Relaxed crystal structures

Sr2GeO4 (Fddd), relaxed in PBE:
{"group": "Fddd", "origin": 2, "cell": {"a": 6.648, "b": 13.121, "c": 10.597}, "sites": [["Ge", "8a", 0.125, 0.125, 0.125], ["Sr", "16g", 0.125, 0.125, 0.4377], ["O", "32h", -0.0332, 0.0558, 0.2316]]}

Ge(TeO3)2 (P-3), relaxed in PBE:
{"group": "P-3", "cell": {"a": 5.146, "c": 7.369}, "sites": [["Ge", "1a", 0, 0, 0], ["Te", "2d", "1/3", "2/3", 0.2547], ["O", "6g", 0.0205, 0.3102, 0.1531]]}

Ge(TeO3)2 (P21), relaxed in PBE:
{"group": "P2_1", "cell": {"a": 5.317, "b": 5.841, "c": 8.76, "beta": 90.69}, "sites": [["Ge", "2a", 0.2322, 0, 0.253], ["Te", "2a", 0.705, 0.38, 0.3872], ["Te", "2a", 0.7304, 0.9573, 0.0464], ["O", "2a", 0.4252, 0.1687, 0.4084], ["O", "2a", 0.9242, 0.1858, 0.2687], ["O", "2a", 0.3486, 0.212, 0.0997], ["O", "2a", 0.0337, 0.8127, 0.1218], ["O", "2a", 0.5161, 0.8201, 0.1977], ["O", "2a", 0.1488, 0.8047, 0.4196]]}

SrGeO3 (P212121), relaxed in PBE:
{"group": "P2_12_12_1", "cell": {"a": 4.426, "b": 5.605, "c": 12.576}, "sites": [["Sr", "4a", 0.2163, 0.8265, 0.3633], ["Ge", "4a", 0.683, 0.3173, 0.4193], ["O", "4a", 0.7764, 0.2211, 0.5549], ["O", "4a", 0.7299, 0.6265, 0.4147], ["O", "4a", 0.7559, 0.1251, 0.3137]]}

Sr2GeO4 (P21/m), relaxed in PBE:
{"group": "P2_1/m", "cell": {"a": 5.727, "b": 7.544, "c": 5.96, "beta": 116.06}, "sites": [["Sr", "2a", 0, 0, 0], ["Sr", "2e", 0.2868, 0.25, 0.6408], ["Ge", "2e", 0.6484, 0.25, 0.3478], ["O", "2e", 0.3007, 0.25, 0.2259], ["O", "2e", 0.762, 0.25, 0.6841], ["O", "4f", 0.2354, 0.5603, 0.7445]]}
